Relaxed structures: R-3m B13C2(01-12) on P21/c Sr2B2O5(100)

2 cells of B13C2(01-12) on 1 of Sr2B2O5(100), with [01-1-1] along [010]; the film is strained by +4.8% and +3.0% in the plane and −2.5% along its normal. The learned potential PET-MAD placed the film on the substrate, for up to three pairs of terminations. DFT then relaxed up to 6 Å on each side of the interface, with the rest of the substrate held and the rest of the film rigid, and the same atoms of each slab alone.

The interface (102 B, 12 C, 60 O and 24 Sr atoms), relaxed in r2SCAN+rVV10:
198
Lattice="5.3353 0 0 0 11.8243 0 0 0 46.08" pbc="T T F"
O 0.394 3.469 6.664
Sr 5.213 5.798 6.705
O 2.278 9.382 6.662
Sr 2.802 11.706 6.702
O 3.746 2.087 6.772
O 4.26 8.001 6.771
B 5.061 2.326 6.872
B 2.945 8.239 6.872
O 0.608 1.238 7.347
O 2.064 7.153 7.354
B 0.355 0.141 8.223
B 2.319 6.053 8.224
O 3.519 5.447 8.34
O 4.491 11.359 8.343
Sr 2.206 3.13 8.434
Sr 0.466 9.043 8.434
O 1.194 5.527 8.765
O 1.481 11.44 8.761
O 3.809 2.787 10.268
O 4.197 8.696 10.266
Sr 4.857 5.096 10.441
Sr 3.149 11.009 10.442
O 0.83 2.808 10.518
O 1.841 8.724 10.52
B 4.97 2.205 10.669
B 3.035 8.118 10.67
O 4.783 0.979 11.365
O 3.22 6.891 11.365
B 0.248 0.012 12.073
B 2.42 5.925 12.073
O 1.595 0.145 12.173
O 1.073 6.057 12.173
Sr 2.426 2.543 12.384
Sr 0.241 8.455 12.384
O 3.176 4.898 12.553
O 4.827 10.81 12.553
O 0.508 2.871 14.044
O 2.16 8.783 14.044
Sr 5.094 5.226 14.214
Sr 2.909 11.139 14.214
O 3.74 1.713 14.425
O 4.263 7.625 14.425
B 5.088 1.845 14.525
B 2.916 7.757 14.525
O 0.552 0.878 15.233
O 2.116 6.79 15.233
B 2.296 5.56 15.924
B 0.372 11.472 15.924
O 3.486 4.935 16.05
O 4.517 10.847 16.05
Sr 2.186 2.65 16.194
Sr 0.482 8.562 16.194
O 1.132 4.994 16.345
O 1.536 10.906 16.345
O 3.8 2.311 17.962
O 4.203 8.223 17.962
Sr 4.854 4.655 18.113
Sr 3.149 10.567 18.113
O 0.819 2.37 18.256
O 1.849 8.283 18.256
B 4.964 1.745 18.383
B 3.039 7.657 18.383
O 4.783 0.515 19.073
O 3.22 6.427 19.073
B 2.42 5.46 19.782
B 0.248 11.372 19.782
O 1.073 5.592 19.882
O 1.595 11.505 19.882
Sr 2.426 2.079 20.093
Sr 0.241 7.991 20.093
O 3.176 4.434 20.262
O 4.827 10.346 20.262
O 0.508 2.407 21.753
O 2.16 8.319 21.753
Sr 5.094 4.762 21.922
Sr 2.909 10.674 21.922
O 3.74 1.248 22.134
O 4.263 7.16 22.134
B 5.088 1.381 22.234
B 2.916 7.293 22.234
O 0.552 0.414 22.942
O 2.116 6.326 22.942
B 0.322 11.008 23.635
B 2.369 5.121 23.651
O 3.591 4.598 23.843
O 4.457 10.411 23.769
Sr 2.217 2.199 23.907
Sr 0.443 8.105 23.867
O 1.223 4.484 24.025
O 1.478 10.406 24.034
O 4.129 7.86 25.627
O 3.846 2.177 25.669
Sr 5.09 4.262 25.886
O 1.796 7.6 25.934
Sr 2.963 10.094 25.88
B 4.904 1.385 25.995
O 0.842 1.846 25.969
B 3.058 7.159 26.065
O 4.535 0.099 26.463
O 3.428 5.953 26.777
B 2.821 5.125 27.729
Sr 0.201 7.926 27.736
B 4.984 11.388 27.747
Sr 2.547 1.487 27.796
O 1.137 11.157 27.794
O 1.462 5.261 27.895
O 4.306 10.046 28.009
O 3.638 4.085 28.199
B 0.791 5.221 29.216
B 0.899 11.153 29.276
B 4.695 0.209 29.434
B 4.489 4.431 29.431
B 4.653 10.301 29.476
B 4.654 6.106 29.666
C 1.409 2.322 29.943
C 1.489 8.192 29.904
B 0.8 0.862 30.245
B 0.709 3.719 30.205
B 0.829 9.643 30.244
B 0.8 6.788 30.275
B 2.719 8.207 30.61
B 3.605 11.182 30.619
B 2.619 2.321 30.689
B 1.725 5.237 30.728
B 3.529 5.291 30.684
B 1.842 11.17 30.735
B 4.577 0.86 31.114
B 4.512 3.742 31.131
B 4.579 9.651 31.137
B 4.565 6.798 31.227
C 3.833 2.294 31.488
C 3.856 8.232 31.52
B 0.714 4.339 31.927
B 0.781 10.252 31.938
B 0.787 0.286 31.953
B 0.751 6.183 31.992
B 4.502 5.258 32.208
B 4.533 11.183 32.155
B 3.017 2.314 32.927
B 3.018 8.231 32.931
B 1.45 1.373 33.152
B 1.445 3.243 33.159
B 1.46 7.287 33.156
B 1.456 9.148 33.161
C 3.687 5.269 33.598
C 3.706 11.184 33.57
B 2.983 0.808 33.964
B 2.981 3.825 33.963
B 2.983 6.72 33.964
B 2.981 9.737 33.963
B 0.454 2.317 34.364
B 4.884 5.27 34.417
B 0.454 8.229 34.364
B 4.884 11.182 34.417
B 3.966 2.316 34.479
B 3.966 8.228 34.479
B 1.435 0.813 34.882
B 1.437 3.82 34.882
B 1.435 6.726 34.882
B 1.437 9.733 34.882
C 0.732 5.272 35.242
C 0.732 11.184 35.242
B 2.962 1.383 35.672
B 2.964 3.252 35.671
B 2.962 7.295 35.672
B 2.964 9.164 35.671
B 1.4 2.318 35.901
B 1.4 8.23 35.901
B 5.234 5.271 36.64
B 5.234 11.183 36.64
B 3.65 0.285 36.867
B 3.648 4.349 36.867
B 3.65 6.198 36.867
B 3.648 10.261 36.867
C 0.562 2.317 37.304
C 0.562 8.229 37.304
B 5.197 0.897 37.635
B 5.2 3.736 37.641
B 5.197 6.809 37.635
B 5.2 9.649 37.641
B 0.896 5.273 38.146
B 2.612 5.277 38.083
B 0.896 11.185 38.146
B 2.612 11.189 38.083
B 1.68 2.319 38.232
B 1.68 8.231 38.232
B 3.631 0.903 38.599
B 3.63 3.73 38.6
B 3.631 6.815 38.599
B 3.63 9.642 38.6
C 2.976 2.318 38.795
C 2.976 8.23 38.795
B 5.093 0.166 39.206
B 5.091 4.471 39.209
B 5.093 6.079 39.206
B 5.091 10.383 39.209
B 3.696 5.276 39.436
B 3.696 11.188 39.436

The slab of P21/c Sr2B2O5(100) alone (24 B, 60 O and 24 Sr atoms), relaxed in r2SCAN+rVV10:
108
Lattice="5.3353 0 0 0 11.8243 0 0 0 34.56" pbc="T T F"
O 0.394 3.469 6.791
Sr 5.213 5.798 6.832
O 2.278 9.382 6.789
Sr 2.802 11.706 6.83
O 3.746 2.087 6.899
O 4.26 8.001 6.898
B 5.061 2.326 6.999
B 2.945 8.239 7
O 0.608 1.238 7.474
O 2.064 7.153 7.481
B 0.355 0.141 8.35
B 2.319 6.053 8.351
O 3.519 5.447 8.467
O 4.491 11.359 8.47
Sr 2.206 3.13 8.561
Sr 0.466 9.043 8.562
O 1.194 5.527 8.892
O 1.481 11.44 8.888
O 3.809 2.787 10.395
O 4.197 8.696 10.393
O 0.83 2.808 10.645
Sr 4.857 5.096 10.568
O 1.841 8.724 10.648
Sr 3.149 11.009 10.569
B 4.97 2.205 10.797
B 3.035 8.118 10.797
O 4.783 0.979 11.492
O 3.22 6.891 11.492
B 0.248 0.012 12.2
B 2.42 5.925 12.2
O 1.595 0.145 12.3
O 1.073 6.057 12.3
Sr 2.426 2.543 12.511
Sr 0.241 8.455 12.511
O 3.176 4.898 12.681
O 4.827 10.81 12.681
O 0.508 2.871 14.172
O 2.16 8.783 14.172
Sr 5.094 5.226 14.341
Sr 2.909 11.139 14.341
O 3.74 1.713 14.552
O 4.263 7.625 14.552
B 5.088 1.845 14.652
B 2.916 7.757 14.652
O 0.552 0.878 15.36
O 2.116 6.79 15.36
B 2.296 5.56 16.051
B 0.372 11.472 16.051
O 3.486 4.935 16.177
O 4.517 10.847 16.177
Sr 2.186 2.65 16.321
Sr 0.482 8.562 16.321
O 1.132 4.994 16.472
O 1.536 10.906 16.472
O 3.8 2.311 18.089
O 4.203 8.223 18.089
Sr 4.854 4.655 18.24
Sr 3.149 10.567 18.24
O 0.819 2.37 18.384
O 1.849 8.283 18.384
B 4.964 1.745 18.51
B 3.039 7.657 18.51
O 4.783 0.515 19.201
O 3.22 6.427 19.201
B 2.42 5.46 19.909
B 0.248 11.372 19.909
O 1.073 5.592 20.009
O 1.595 11.505 20.009
Sr 2.426 2.079 20.22
Sr 0.241 7.991 20.22
O 3.176 4.434 20.389
O 4.827 10.346 20.389
O 0.508 2.407 21.88
O 2.16 8.319 21.88
Sr 5.094 4.762 22.049
Sr 2.909 10.674 22.049
O 3.74 1.248 22.261
O 4.263 7.16 22.261
B 5.088 1.381 22.361
B 2.916 7.293 22.361
O 0.552 0.414 23.069
O 2.116 6.326 23.069
B 2.299 5.1 23.767
B 0.368 11.012 23.766
O 3.495 4.491 23.91
O 4.508 10.403 23.91
Sr 2.186 2.209 23.992
Sr 0.482 8.12 23.992
O 1.137 4.525 24.175
O 1.531 10.437 24.175
O 3.859 1.782 25.674
O 4.146 7.69 25.675
Sr 4.865 4.174 25.998
Sr 3.138 10.084 25.997
O 0.853 1.86 26.094
O 1.816 7.772 26.095
B 4.989 1.252 26.206
B 3.015 7.163 26.209
O 4.736 0.138 27.055
O 3.267 6.051 27.061
B 0.286 10.889 27.547
B 2.382 4.976 27.551
Sr 2.551 1.51 27.731
O 1.067 5.225 27.656
Sr 0.119 7.423 27.732
O 1.6 11.138 27.654
O 3.048 3.834 27.783
O 4.956 9.746 27.78

The strained slab of R-3m B13C2(01-12) alone (78 B and 12 C atoms), relaxed in r2SCAN+rVV10:
90
Lattice="5.3353 0 0 0 11.8243 0 0 0 23.04" pbc="T T F"
B 0.621 5.253 6.42
B 0.621 11.166 6.42
B 4.585 0.134 6.668
B 4.585 4.461 6.668
B 4.585 6.046 6.668
B 4.585 10.373 6.668
B 0.72 0.836 7.302
B 0.72 3.759 7.302
B 0.72 6.748 7.302
B 0.72 9.671 7.302
C 1.284 2.297 7.352
C 1.285 8.21 7.351
B 1.736 5.253 7.831
B 3.464 5.253 7.762
B 1.736 11.165 7.83
B 3.464 11.166 7.762
B 4.478 0.871 8.252
B 2.399 2.297 8.323
B 4.478 3.724 8.252
B 4.478 6.783 8.252
B 2.4 8.209 8.322
B 4.478 9.636 8.252
C 3.839 2.297 8.627
C 3.839 8.21 8.627
B 0.713 0.254 9.048
B 0.713 4.341 9.048
B 0.713 6.166 9.048
B 0.713 10.253 9.048
B 4.483 5.253 9.278
B 4.483 11.166 9.278
B 2.992 2.297 10.054
B 2.992 8.209 10.054
B 1.422 1.335 10.248
B 1.422 3.26 10.247
B 1.422 7.247 10.248
B 1.422 9.172 10.247
C 3.674 5.253 10.684
C 3.674 11.165 10.684
B 2.961 0.789 11.062
B 2.959 3.805 11.061
B 2.961 6.701 11.062
B 2.959 9.717 11.061
B 0.432 2.298 11.462
B 4.862 5.251 11.515
B 0.432 8.21 11.462
B 4.862 11.163 11.515
B 3.944 2.297 11.577
B 3.944 8.209 11.577
B 1.413 0.794 11.98
B 1.415 3.801 11.98
B 1.413 6.706 11.98
B 1.415 9.713 11.98
C 0.71 5.253 12.34
C 0.71 11.165 12.34
B 2.94 1.363 12.771
B 2.942 3.233 12.769
B 2.94 7.275 12.771
B 2.942 9.145 12.769
B 1.378 2.299 13
B 1.378 8.211 13
B 5.212 5.252 13.738
B 5.212 11.164 13.738
B 3.628 0.266 13.965
B 3.626 4.329 13.966
B 3.628 6.178 13.965
B 3.626 10.242 13.966
C 0.54 2.298 14.402
C 0.54 8.21 14.402
B 5.175 0.878 14.733
B 5.178 3.717 14.739
B 5.175 6.79 14.733
B 5.178 9.629 14.739
B 0.875 5.254 15.244
B 2.59 5.257 15.181
B 0.875 11.166 15.244
B 2.59 11.169 15.181
B 1.658 2.3 15.331
B 1.658 8.212 15.331
B 3.609 0.884 15.697
B 3.608 3.711 15.699
B 3.609 6.796 15.697
B 3.608 9.623 15.699
C 2.954 2.299 15.893
C 2.954 8.211 15.893
B 5.071 0.147 16.304
B 5.069 4.452 16.307
B 5.071 6.059 16.304
B 5.069 10.364 16.307
B 3.674 5.257 16.534
B 3.674 11.169 16.534

The interface (102 B, 12 C, 60 O and 24 Sr atoms), relaxed in r2SCAN+rVV10:
198
Lattice="5.3353 0 0 0 11.8243 0 0 0 46.08" pbc="T T F"
O 0.394 3.469 6.532
O 2.278 9.382 6.53
O 3.746 2.087 6.64
Sr 5.213 5.798 6.573
O 4.26 8.001 6.639
Sr 2.802 11.706 6.571
B 5.061 2.326 6.74
B 2.945 8.239 6.741
O 0.608 1.238 7.215
O 2.064 7.153 7.222
B 0.355 0.141 8.091
B 2.319 6.053 8.092
O 3.519 5.447 8.209
O 4.491 11.359 8.211
Sr 2.206 3.13 8.302
Sr 0.466 9.043 8.303
O 1.194 5.527 8.633
O 1.481 11.44 8.629
O 3.809 2.787 10.136
O 4.197 8.696 10.134
Sr 4.857 5.096 10.309
Sr 3.149 11.009 10.31
O 0.83 2.808 10.386
O 1.841 8.724 10.388
B 4.97 2.205 10.538
B 3.035 8.118 10.538
O 4.783 0.979 11.233
O 3.22 6.891 11.233
B 0.248 0.012 11.941
B 2.42 5.925 11.941
O 1.595 0.145 12.041
O 1.073 6.057 12.041
Sr 2.426 2.543 12.252
Sr 0.241 8.455 12.252
O 3.176 4.898 12.422
O 4.827 10.81 12.422
O 0.508 2.871 13.913
O 2.16 8.783 13.913
Sr 5.094 5.226 14.082
Sr 2.909 11.139 14.082
O 3.74 1.713 14.293
O 4.263 7.625 14.293
B 5.088 1.845 14.393
B 2.916 7.757 14.393
O 0.552 0.878 15.101
O 2.116 6.79 15.101
B 2.296 5.56 15.792
B 0.372 11.472 15.792
O 3.486 4.935 15.918
O 4.517 10.847 15.918
Sr 2.186 2.65 16.062
Sr 0.482 8.562 16.062
O 1.132 4.994 16.213
O 1.536 10.906 16.213
O 3.8 2.311 17.83
O 4.203 8.223 17.83
Sr 4.854 4.655 17.981
Sr 3.149 10.567 17.981
O 0.819 2.37 18.125
O 1.849 8.283 18.125
B 4.964 1.745 18.251
B 3.039 7.657 18.251
O 4.783 0.515 18.942
O 3.22 6.427 18.942
B 2.42 5.46 19.65
B 0.248 11.372 19.65
O 1.073 5.592 19.75
O 1.595 11.505 19.75
Sr 2.426 2.079 19.961
Sr 0.241 7.991 19.961
O 3.176 4.434 20.13
O 4.827 10.346 20.13
O 0.508 2.407 21.621
O 2.16 8.319 21.621
Sr 5.094 4.762 21.791
Sr 2.909 10.674 21.791
O 3.74 1.248 22.002
O 4.263 7.16 22.002
B 5.088 1.381 22.102
B 2.916 7.293 22.102
O 0.552 0.414 22.81
O 2.116 6.326 22.81
B 2.288 5.073 23.464
B 0.357 11.036 23.537
O 3.476 4.449 23.596
O 4.491 10.441 23.691
Sr 2.165 2.174 23.775
O 1.122 4.484 23.837
Sr 0.505 8.123 23.77
O 1.52 10.464 23.958
O 4.223 7.858 25.486
O 3.687 1.847 25.637
Sr 4.861 4.161 25.63
Sr 3.122 10.129 25.733
O 0.723 1.812 25.838
O 1.886 7.85 25.864
B 3.102 7.261 25.974
B 4.842 1.279 26.066
O 3.365 6.097 26.722
O 4.653 0.104 26.845
O 1.319 4.826 27.044
B 2.534 5.189 27.55
Sr 0.265 7.132 27.556
Sr 2.249 1.995 27.718
O 4.9 9.744 27.71
O 3.484 4.029 27.839
B 5.314 11.137 27.831
O 1.395 11.349 28.038
B 4.39 10.046 29.004
B 4.091 4.265 29.089
B 2.177 11.272 29.231
B 3.904 11.685 29.266
B 2.248 5.629 29.501
B 3.831 5.882 29.593
B 0.81 8.055 30.146
B 4.555 1.198 30.185
B 0.684 2.125 30.157
B 4.574 3.038 30.175
B 4.638 7.201 30.284
B 4.633 8.963 30.286
C 1.394 5.061 30.622
C 1.538 11.024 30.642
B 0.794 0.642 31.035
B 0.74 3.654 31.012
B 0.83 9.559 31.038
B 2.805 5.255 31.113
B 0.828 6.577 31.079
B 3.549 2.161 31.422
B 1.793 2.17 31.487
B 1.86 8.078 31.544
B 3.626 8.111 31.498
B 2.661 11.002 31.605
B 4.576 0.642 31.93
B 4.55 3.673 31.925
B 4.629 6.571 31.992
B 4.633 9.571 31.975
C 3.837 5.147 32.232
C 3.923 11.013 32.289
B 0.788 1.222 32.736
B 0.777 3.121 32.73
B 0.83 7.141 32.777
B 0.828 9.02 32.764
B 4.549 2.172 32.932
B 4.609 8.084 32.983
B 3.087 5.117 33.693
B 3.087 11.029 33.693
B 1.512 0.135 33.942
B 1.509 4.187 33.941
B 1.512 6.047 33.942
B 1.509 10.099 33.941
C 3.731 2.161 34.371
C 3.731 8.073 34.371
B 3.022 0.714 34.729
B 3.023 3.609 34.729
B 3.022 6.626 34.729
B 3.023 9.521 34.729
B 0.494 5.119 35.13
B 0.494 11.031 35.13
B 4.925 2.159 35.182
B 4.007 5.118 35.245
B 4.925 8.071 35.182
B 4.007 11.03 35.245
B 1.494 0.703 35.64
B 1.494 3.619 35.639
B 1.494 6.615 35.64
B 1.494 9.531 35.639
C 0.804 2.16 35.971
C 0.804 8.072 35.971
B 3.006 0.119 36.434
B 3.004 4.205 36.435
B 3.006 6.031 36.434
B 3.004 10.117 36.435
B 1.445 5.119 36.693
B 1.445 11.031 36.693
B 5.229 2.163 37.319
B 5.229 8.075 37.319
B 3.715 1.27 37.565
B 3.714 3.053 37.564
B 3.715 7.182 37.565
B 3.714 8.965 37.564
C 0.573 5.116 38.128
C 0.573 11.028 38.128
B 5.25 0.687 38.389
B 5.245 3.632 38.39
B 5.25 6.599 38.389
B 5.245 9.544 38.39
B 0.93 2.159 38.703
B 2.649 2.163 38.738
B 0.93 8.071 38.703
B 2.649 8.075 38.738
B 3.556 0.569 39.105
B 3.566 3.753 39.108
B 1.699 5.125 39.058
B 3.556 6.481 39.105
B 3.566 9.665 39.108
B 1.699 11.037 39.058
C 3.066 5.116 39.536
C 3.066 11.028 39.536

The strained slab of R-3m B13C2(01-12) alone (78 B and 12 C atoms), relaxed in r2SCAN+rVV10:
90
Lattice="5.3353 0 0 0 11.8243 0 0 0 24" pbc="T T F"
B 3.724 4.38 6.869
B 3.726 10.29 6.863
B 2.207 4.775 7.023
B 4.136 5.878 6.995
B 2.212 10.69 7.021
B 4.135 11.789 6.995
B 4.525 1.344 7.789
B 0.638 2.243 7.795
B 4.518 3.15 7.787
B 4.527 7.256 7.789
B 0.639 8.154 7.794
B 4.519 9.062 7.785
C 1.389 5.207 8.164
C 1.389 11.12 8.162
B 0.74 0.711 8.614
B 0.739 3.74 8.615
B 2.926 5.128 8.584
B 0.741 6.622 8.615
B 0.74 9.652 8.612
B 2.922 11.04 8.588
B 3.538 2.217 9.034
B 3.538 8.13 9.032
B 1.778 2.224 9.086
B 1.779 8.135 9.085
B 4.543 0.715 9.546
B 4.542 3.729 9.533
B 4.544 6.628 9.546
B 4.543 9.641 9.53
C 3.796 5.178 9.828
C 3.795 11.088 9.827
B 0.755 1.276 10.319
B 0.757 3.163 10.319
B 0.756 7.189 10.319
B 0.758 9.076 10.317
B 4.529 2.221 10.532
B 4.529 8.134 10.532
B 3.033 5.179 11.254
B 3.033 11.091 11.254
B 1.458 0.197 11.503
B 1.455 4.249 11.502
B 1.458 6.109 11.503
B 1.455 10.161 11.502
C 3.677 2.223 11.932
C 3.677 8.135 11.932
B 2.968 0.776 12.29
B 2.969 3.671 12.291
B 2.968 6.688 12.29
B 2.969 9.583 12.291
B 4.871 2.221 12.743
B 0.44 5.181 12.691
B 4.871 8.133 12.743
B 0.44 11.093 12.691
B 3.953 5.179 12.806
B 3.953 11.092 12.806
B 1.44 0.765 13.201
B 1.44 3.681 13.2
B 1.44 6.677 13.201
B 1.44 9.593 13.2
C 0.75 2.222 13.532
C 0.75 8.134 13.532
B 2.951 0.181 13.995
B 2.95 4.267 13.996
B 2.951 6.093 13.995
B 2.95 10.179 13.996
B 1.391 5.181 14.254
B 1.391 11.093 14.254
B 5.175 2.225 14.88
B 5.175 8.137 14.88
B 3.66 1.331 15.126
B 3.66 3.114 15.125
B 3.66 7.244 15.126
B 3.66 9.027 15.125
C 0.519 5.178 15.689
C 0.519 11.09 15.689
B 5.196 0.749 15.95
B 5.191 3.694 15.951
B 5.196 6.661 15.95
B 5.191 9.606 15.951
B 0.876 2.22 16.264
B 2.595 2.225 16.299
B 0.876 8.133 16.264
B 2.595 8.137 16.299
B 1.645 5.187 16.619
B 1.645 11.099 16.619
B 3.501 0.631 16.666
B 3.512 3.815 16.669
B 3.501 6.543 16.666
B 3.512 9.727 16.669
C 3.012 5.178 17.097
C 3.012 11.09 17.097
